Relaxed structures: P21/c HfO2(11-1) on P-4m2 CdZnTe2(100) [zincblende (110)]

2 cells of HfO2(11-1) on 3 of CdZnTe2(100), with [101] along [001]; the film is strained by +2.3% and −4.9% in the plane and +1.4% along its normal. The learned potential PET-MAD placed the film on the substrate, for up to three pairs of terminations. DFT then relaxed up to 6 Å on each side of the interface, with the rest of the substrate held and the rest of the film rigid, and the same atoms of each slab alone.

The strained slab of P21/c HfO2(11-1) alone (48 Hf and 96 O atoms), relaxed in r2SCAN+rVV10:
144
Lattice="0 6.3806 0 -13.2915 0 0 0 0 32" pbc="T T F"
O -4.404 0.043 6.777
O -11.05 3.234 6.777
O -10.136 0.435 7.212
O -3.49 3.625 7.212
O -6.726 1.78 7.334
O -0.08 4.97 7.334
O -2.263 1.519 7.623
O -8.908 4.709 7.623
Hf -4.446 1.774 7.664
Hf -11.091 4.965 7.664
Hf -8.156 0.25 7.952
Hf -1.51 3.44 7.952
O -13.163 2.173 8.064
O -6.517 5.363 8.064
Hf -0.764 0.302 8.264
Hf -11.069 1.962 8.274
Hf -7.41 3.492 8.264
Hf -4.423 5.152 8.274
O -8.906 2.115 8.747
O -2.26 5.306 8.747
O -12.035 0.102 8.97
O -5.389 3.292 8.97
O -4.439 0.662 9.313
O -11.085 3.852 9.313
O -1.844 3.142 9.93
O -8.49 6.332 9.93
O -1.028 0.53 10.333
O -7.674 3.72 10.333
O -10.8 1.703 10.582
O -4.154 4.893 10.582
O -6.517 1.585 10.945
Hf -8.611 1.853 10.86
O -13.163 4.776 10.945
Hf -1.965 5.044 10.86
Hf -12.239 0.274 11.121
Hf -5.593 3.464 11.121
Hf -4.906 0.38 11.311
Hf -11.552 3.571 11.311
O -4 2.257 11.516
O -10.646 5.447 11.516
Hf -1.943 1.961 11.613
Hf -8.588 5.152 11.613
O -13.027 2.153 11.871
O -6.381 5.343 11.871
O -2.857 0.109 12.123
O -9.503 3.299 12.123
O -8.636 0.646 12.49
O -1.99 3.836 12.49
O -12.688 0.027 13.149
O -6.043 3.217 13.149
O -5.18 0.587 13.523
O -11.826 3.778 13.523
O -1.677 1.724 13.761
O -8.323 4.915 13.761
Hf -12.756 1.919 14.035
Hf -6.11 5.11 14.035
O -10.685 1.641 14.143
O -4.039 4.832 14.143
Hf -3.157 0.322 14.327
Hf -9.803 3.512 14.327
Hf -9.071 0.432 14.496
Hf -2.425 3.622 14.496
O -8.19 2.304 14.68
O -1.544 5.494 14.68
Hf -6.118 2.022 14.787
Hf -12.764 5.213 14.787
O -3.907 2.219 15.059
O -10.553 5.409 15.059
O -7.051 0.165 15.299
O -0.405 3.356 15.299
O -12.834 0.726 15.673
O -6.188 3.917 15.673
O -3.594 0.107 16.331
O -10.24 3.298 16.331
O -9.377 0.668 16.705
O -2.732 3.858 16.705
O -5.875 1.805 16.943
O -12.52 4.995 16.943
Hf -3.661 2 17.217
Hf -10.307 5.19 17.217
O -1.591 1.722 17.326
O -8.236 4.912 17.326
Hf -7.354 0.402 17.509
Hf -0.709 3.592 17.509
Hf -13.268 0.512 17.678
Hf -6.622 3.703 17.678
O -12.387 2.384 17.862
O -5.742 5.574 17.862
Hf -10.315 2.103 17.969
Hf -3.669 5.293 17.969
O -8.105 2.3 18.241
O -1.459 5.49 18.241
O -11.248 0.246 18.481
O -4.603 3.436 18.481
O -3.74 0.807 18.855
O -10.385 3.997 18.855
O -7.792 0.188 19.514
O -1.146 3.378 19.514
O -0.283 0.749 19.887
O -6.929 3.939 19.887
O -10.051 1.879 20.131
O -3.405 5.07 20.131
Hf -7.844 2.072 20.39
Hf -1.198 5.262 20.39
O -5.789 1.781 20.499
O -12.435 4.971 20.499
Hf -11.53 0.465 20.698
Hf -4.884 3.656 20.698
Hf -4.186 0.568 20.886
Hf -10.832 3.758 20.886
O -3.271 2.444 21.051
O -9.916 5.635 21.051
Hf -1.178 2.181 21.154
Hf -7.823 5.371 21.154
O -12.275 2.334 21.437
O -5.629 5.524 21.437
O -2.116 0.31 21.677
O -8.761 3.501 21.677
O -7.954 0.888 22.08
O -1.308 4.079 22.08
O -11.971 0.185 22.702
O -5.325 3.375 22.702
O -4.394 0.745 23.043
O -11.04 3.935 23.043
O -0.876 1.917 23.265
O -7.522 5.107 23.265
Hf -2.383 0.548 23.749
Hf -12.006 2.081 23.732
Hf -9.029 3.738 23.749
Hf -5.361 5.272 23.732
O -9.918 1.866 23.967
O -3.272 5.056 23.967
Hf -8.277 0.593 24.057
Hf -1.632 3.783 24.057
Hf -5.348 2.268 24.351
O -7.526 2.519 24.395
Hf -11.994 5.458 24.351
O -0.88 5.71 24.395
O -3.053 2.257 24.69
O -9.699 5.448 24.69
O -6.297 0.417 24.799
O -12.943 3.607 24.799
O -12.045 0.805 25.241
O -5.399 3.995 25.241

The interface (15 Cd, 48 Hf, 96 O, 30 Te and 15 Zn atoms), relaxed in r2SCAN+rVV10:
204
Lattice="0 6.3806 0 -13.2915 0 0 0 0 53.76" pbc="T T F"
Te -8.863 1.645 6.614
Te -4.432 1.645 6.614
Te -0.002 1.645 6.614
Zn -11.079 2.778 7.403
Zn -6.649 2.778 7.403
Zn -2.219 2.778 7.403
Cd -13.29 0.088 8.958
Cd -8.86 0.088 8.958
Cd -4.429 0.088 8.958
Te -11.077 4.718 9.128
Te -6.646 4.718 9.128
Te -2.216 4.718 9.128
Te -8.861 1.727 11.283
Te -4.431 1.727 11.283
Te 0 1.727 11.283
Zn -11.076 3.19 11.283
Zn -6.646 3.19 11.283
Zn -2.215 3.19 11.283
Cd -8.861 0 13.498
Cd -4.431 0 13.498
Cd 0 0 13.498
Te -11.076 4.653 13.498
Te -6.646 4.653 13.498
Te -2.215 4.653 13.498
Te -8.861 1.727 15.713
Te -4.431 1.727 15.713
Te 0 1.727 15.713
Zn -11.076 3.19 15.713
Zn -6.646 3.19 15.713
Zn -2.215 3.19 15.713
Cd -8.861 0 17.928
Cd -4.431 0 17.928
Cd 0 0 17.928
Te -11.076 4.653 17.928
Te -6.646 4.653 17.928
Te -2.215 4.653 17.928
Te -8.861 1.727 20.144
Te -4.431 1.727 20.144
Te 0 1.727 20.144
Zn -11.076 3.19 20.144
Zn -6.646 3.19 20.144
Zn -2.215 3.19 20.144
Te -11.024 4.746 22.241
Te -2.322 4.671 22.337
Cd -0.062 6.296 22.276
Cd -8.736 0.003 22.377
Te -6.571 4.621 22.401
Cd -4.476 0.158 22.506
Te -13.265 1.846 24.315
Zn -10.958 3.158 24.298
Zn -2.288 3.173 24.526
Te -8.802 1.735 24.592
Zn -6.612 3.275 24.719
Te -4.446 1.665 24.911
Cd -13.155 6.111 25.957
Te -11.123 4.429 26.569
Te -1.883 4.482 26.739
Cd -9.269 0.143 26.828
Cd -4.319 5.699 26.831
Te -6.947 4.791 26.856
O -10.605 0.724 28.624
O -4.202 3.922 28.743
O -3.305 0.286 29.055
O -9.797 3.469 29.234
O -6.397 2.093 29.263
O -13.05 5.432 29.337
Hf -10.806 5.288 29.531
Hf -4.195 2.154 29.605
O -2.038 2.383 29.586
O -8.615 5.598 29.56
Hf -1.245 0.498 29.842
O -12.881 1.774 29.844
Hf -7.807 3.646 29.82
Hf -0.491 3.638 30.096
Hf -7.113 0.399 30.208
Hf -10.787 1.964 30.208
O -6.216 4.907 30.221
Hf -4.145 5.166 30.295
O -1.991 5.013 30.624
O -8.585 1.785 30.657
O -11.769 3.805 30.846
O -5.068 0.649 30.919
O -10.861 0.074 31.179
O -4.12 3.251 31.26
O -1.54 0.77 31.826
O -8.215 3.957 31.842
O -0.747 3.384 32.187
O -7.375 0.205 32.27
O -10.522 2.215 32.457
O -3.857 5.408 32.514
Hf -8.315 2.074 32.762
Hf -1.662 5.25 32.759
O -6.221 2.335 32.861
O -12.88 5.514 32.861
Hf -11.966 3.644 33.017
Hf -5.306 0.455 33.053
Hf -11.262 0.344 33.201
Hf -4.617 3.533 33.239
O -3.706 1.657 33.445
O -10.369 4.848 33.393
Hf -1.653 1.956 33.51
Hf -8.306 5.138 33.506
O -12.741 1.766 33.764
O -6.092 4.951 33.783
O -9.234 0.617 34.015
O -2.551 3.809 34.026
O -1.707 0.079 34.393
O -8.353 3.27 34.393
O -5.759 0.698 35.052
O -12.405 3.889 35.052
O -11.542 0.138 35.426
O -4.896 3.328 35.426
O -1.394 2.191 35.664
O -8.04 5.381 35.664
Hf -12.472 1.996 35.938
Hf -5.826 5.186 35.938
O -10.401 2.274 36.047
O -3.756 5.465 36.047
Hf -9.519 0.404 36.23
Hf -2.873 3.594 36.23
Hf -2.142 0.293 36.399
Hf -8.787 3.484 36.399
O -7.906 1.612 36.583
O -1.26 4.802 36.583
Hf -5.834 1.893 36.69
Hf -12.48 5.083 36.69
O -3.624 1.697 36.962
O -10.269 4.887 36.962
O -0.122 0.56 37.202
O -6.767 3.75 37.202
O -12.55 3.189 37.576
O -5.904 6.38 37.576
O -9.956 0.618 38.234
O -3.311 3.808 38.234
O -2.448 0.057 38.608
O -9.094 3.248 38.608
O -5.591 2.111 38.846
O -12.237 5.301 38.846
Hf -3.378 1.916 39.12
Hf -10.024 5.106 39.12
O -1.307 2.194 39.229
O -7.953 5.384 39.229
Hf -0.425 0.323 39.412
Hf -7.071 3.513 39.412
Hf -6.339 0.213 39.581
Hf -12.985 3.403 39.581
O -12.104 1.532 39.765
O -5.458 4.722 39.765
Hf -10.032 1.813 39.872
Hf -3.386 5.003 39.872
O -7.821 1.616 40.144
O -1.175 4.806 40.144
O -4.319 0.479 40.384
O -10.965 3.67 40.384
O -3.456 3.109 40.758
O -10.102 6.299 40.758
O -0.862 0.537 41.417
O -7.508 3.728 41.417
O 0 3.167 41.79
O -6.645 6.357 41.79
O -9.767 2.036 42.034
O -3.122 5.226 42.034
Hf -7.56 1.844 42.293
Hf -0.914 5.034 42.293
O -5.505 2.135 42.402
O -12.151 5.325 42.402
Hf -4.6 0.26 42.601
Hf -11.246 3.45 42.601
Hf -10.548 0.158 42.789
Hf -3.902 3.348 42.789
O -2.987 1.471 42.954
O -9.633 4.662 42.954
Hf -0.894 1.735 43.057
Hf -7.54 4.925 43.057
O -11.991 1.582 43.34
O -5.345 4.772 43.34
O -8.478 0.415 43.58
O -1.832 3.605 43.58
O -7.67 3.027 43.983
O -1.024 6.218 43.983
O -5.041 0.541 44.605
O -11.687 3.731 44.605
O -4.11 3.171 44.946
O -10.756 6.361 44.946
O -0.592 1.998 45.168
O -7.238 5.189 45.168
Hf -11.723 1.834 45.635
Hf -5.077 5.024 45.635
Hf -8.745 0.178 45.652
Hf -2.1 3.368 45.652
O -9.634 2.05 45.87
O -2.989 5.24 45.87
Hf -1.348 0.133 45.96
Hf -7.994 3.323 45.96
O -7.242 1.396 46.298
Hf -5.065 1.647 46.254
O -0.596 4.587 46.298
Hf -11.71 4.838 46.254
O -2.769 1.658 46.593
O -9.415 4.849 46.593
O -12.659 0.308 46.703
O -6.013 3.499 46.703
O -11.761 3.111 47.144
O -5.116 6.301 47.144
